Relaxed surfaces of YNbB4 (P6/mmm)

Miller indices refer to the conventional cell with roughly a = 3.2 Å, c = 7.3 Å. A slab's termination, or an adsorbate's site, needn't be the most stable one. Unless it was free, the lattice is the bulk crystal's, which may come from another functional.

A (0001) slab (16 B, 4 Nb and 4 Y atoms), relaxed in r2SCAN:
24
Lattice="3.1491 0 0 0 5.4545 0 0 0 29.8529" pbc="T T F"
Y 0 0 7.789
B 1.575 0.953 9.591
B 0 1.84 9.635
B 0 3.615 9.635
B 1.575 4.501 9.591
Nb 0 0 11.263
Nb 1.575 2.727 11.309
B 1.575 0.909 12.937
B 1.575 4.545 12.937
B 0 1.816 12.951
B 0 3.638 12.951
Y 0 0 14.932
Y 1.575 2.727 14.921
B 1.575 0.911 16.902
B 0 1.818 16.916
B 0 3.637 16.916
B 1.575 4.543 16.902
Nb 0 0 18.544
Nb 1.575 2.727 18.59
B 1.575 0.887 20.218
B 1.575 4.567 20.218
B 0 1.774 20.262
B 0 3.68 20.262
Y 1.575 2.727 22.064

A (0001) slab (8 B, 2 Nb and 2 Y atoms), relaxed in r2SCAN with the first 6 atoms held:
12
Lattice="3.1491 0 0 -1.5746 2.7272 0 0 0 27.8765" pbc="T T F"
B 1.575 0.909 10.974
B 0 1.818 10.974
Y 0 0 12.95
B 1.575 0.909 14.926
B 0 1.818 14.926
Nb 0 0 16.588
B 1.575 0.909 7.715
B 0 1.818 7.715
Nb 0 0 9.312
B 1.575 0.909 18.248
B 0 1.818 18.248
Y 0 0 20.116

A (10-12) slab (20 B, 5 Nb and 5 Y atoms), relaxed in r2SCAN:
30
Lattice="3.1491 0 0 0 9.0938 0 0 0 24.9449" pbc="T T F"
B 1.575 3.674 7.813
Y 0 5.903 7.918
B 0 8.663 8.003
Nb 1.575 1.301 8.257
B 0 3.167 8.282
B 1.575 8.021 8.494
B 0 2.066 9.879
B 1.575 6.871 9.953
Y 1.575 4.221 10.296
Nb 0 8.724 10.339
B 1.575 1.51 10.575
B 0 6.327 10.676
B 1.575 0.418 12.059
B 0 5.232 12.17
Y 0 2.551 12.472
Nb 1.575 7.098 12.472
B 0 8.963 12.775
B 1.575 4.683 12.886
B 0 7.868 14.269
B 1.575 3.591 14.369
Y 1.575 0.88 14.649
Nb 0 5.471 14.606
B 1.575 7.324 14.992
B 0 3.035 15.066
B 1.575 6.174 16.451
B 0 1.935 16.663
Nb 1.575 3.8 16.688
B 0 5.532 16.941
Y 0 8.292 17.027
B 1.575 1.427 17.131

A (10-13) slab (48 B, 12 Nb and 12 Y atoms), relaxed in r2SCAN:
72
Lattice="6.2983 0 0 1.5746 10.9493 0 0 0 26.1744" pbc="T T F"
Y 6.296 0.431 7.588
B 3.15 2.794 8.175
B 6.3 2.811 8.166
B 1.601 2.082 8.592
B 4.697 2.081 8.593
Nb 1.591 4.423 8.716
Nb 4.71 4.426 8.715
B 4.725 6.813 8.743
B 1.573 6.82 8.752
B 3.149 6.232 9.121
B 6.298 6.23 9.11
Y 3.151 8.948 9.32
Y 6.293 8.952 9.313
B 1.6 0.674 9.686
B 4.699 0.673 9.689
B 1.574 10.927 10.243
B 4.724 10.937 10.29
Nb 6.298 2.399 10.449
Nb 3.149 2.404 10.481
B 3.148 4.872 10.469
B 6.3 4.871 10.459
B 1.573 4.194 11.043
B 4.726 4.196 11.04
Y 1.574 6.903 11.28
Y 4.724 6.901 11.282
B 1.576 9.557 11.459
B 4.724 9.564 11.47
B 3.15 8.887 12.072
B 6.297 8.888 12.079
Nb 1.578 0.367 12.198
Nb 4.72 0.371 12.196
B 1.573 2.827 12.275
B 4.726 2.83 12.276
B 3.15 2.15 12.872
B 6.298 2.141 12.862
Y 3.148 4.834 13.091
Y 6.299 4.837 13.084
B 3.149 7.53 13.312
B 6.298 7.522 13.302
B 1.576 6.844 13.899
B 4.721 6.841 13.898
Nb 1.571 9.304 13.976
Nb 4.727 9.3 13.979
B 3.15 0.783 14.095
B 6.297 0.784 14.102
B 1.574 0.114 14.715
B 4.724 0.107 14.705
Y 1.575 2.768 14.894
Y 4.724 2.77 14.893
B 1.576 5.478 15.132
B 4.721 5.475 15.135
B 3.148 4.8 15.715
B 6.299 4.799 15.705
Nb 3.149 7.272 15.726
Nb 6.298 7.267 15.694
B 3.149 9.694 15.932
B 6.298 9.684 15.885
B 1.549 8.997 16.488
B 4.749 8.999 16.485
Y 3.154 0.719 16.861
Y 6.296 0.723 16.854
B 3.15 3.441 17.065
B 6.298 3.439 17.053
B 1.576 2.852 17.422
B 4.722 2.858 17.432
Nb 1.558 5.248 17.459
Nb 4.738 5.245 17.46
B 1.549 7.589 17.583
B 4.751 7.59 17.582
B 3.148 6.86 18.009
B 6.297 6.877 18
Y 3.151 9.24 18.586

A (11-24) slab (36 B, 9 Nb and 9 Y atoms), relaxed in r2SCAN:
54
Lattice="5.4545 0 0 0 9.6237 0 0 0 25.0301" pbc="T T F"
Y 0 5.712 7.613
B 0.806 2.92 7.808
B 4.648 2.92 7.808
Nb 0 0.706 7.95
B 0.863 8.171 8.049
B 4.592 8.171 8.049
B 1.838 1.892 8.743
B 3.616 1.892 8.743
Y 2.727 4.509 8.822
B 1.807 7.032 8.98
B 3.647 7.032 8.98
Nb 2.727 9.272 9.007
B 0.899 0.923 10.086
B 4.556 0.923 10.086
Y 0 3.498 10.146
B 0.909 5.985 10.185
B 4.545 5.985 10.185
Nb 0 8.252 10.232
Y 2.727 2.419 11.294
Nb 2.727 7.213 11.322
B 1.826 9.511 11.251
B 3.629 9.511 11.251
B 1.818 4.941 11.369
B 3.636 4.941 11.369
Y 0 1.38 12.515
Nb 0 6.192 12.515
B 0.916 8.466 12.451
B 4.539 8.466 12.451
B 0.916 3.918 12.579
B 4.539 3.918 12.579
Y 2.727 0.34 13.736
Nb 2.727 5.17 13.708
B 1.818 7.442 13.661
B 3.636 7.442 13.661
B 1.826 2.872 13.779
B 3.629 2.872 13.779
Nb 0 4.131 14.799
B 0.909 6.398 14.845
B 4.545 6.398 14.845
B 0.899 1.836 14.944
B 4.556 1.836 14.944
Y 0 8.886 14.884
Nb 2.727 3.111 16.023
B 1.807 5.351 16.05
B 3.647 5.351 16.05
Y 2.727 7.874 16.208
B 1.838 0.867 16.287
B 3.616 0.867 16.287
B 0.863 4.212 16.981
B 4.592 4.212 16.981
Nb 0 2.053 17.08
B 0.806 9.464 17.222
B 4.648 9.464 17.222
Y 0 6.671 17.417
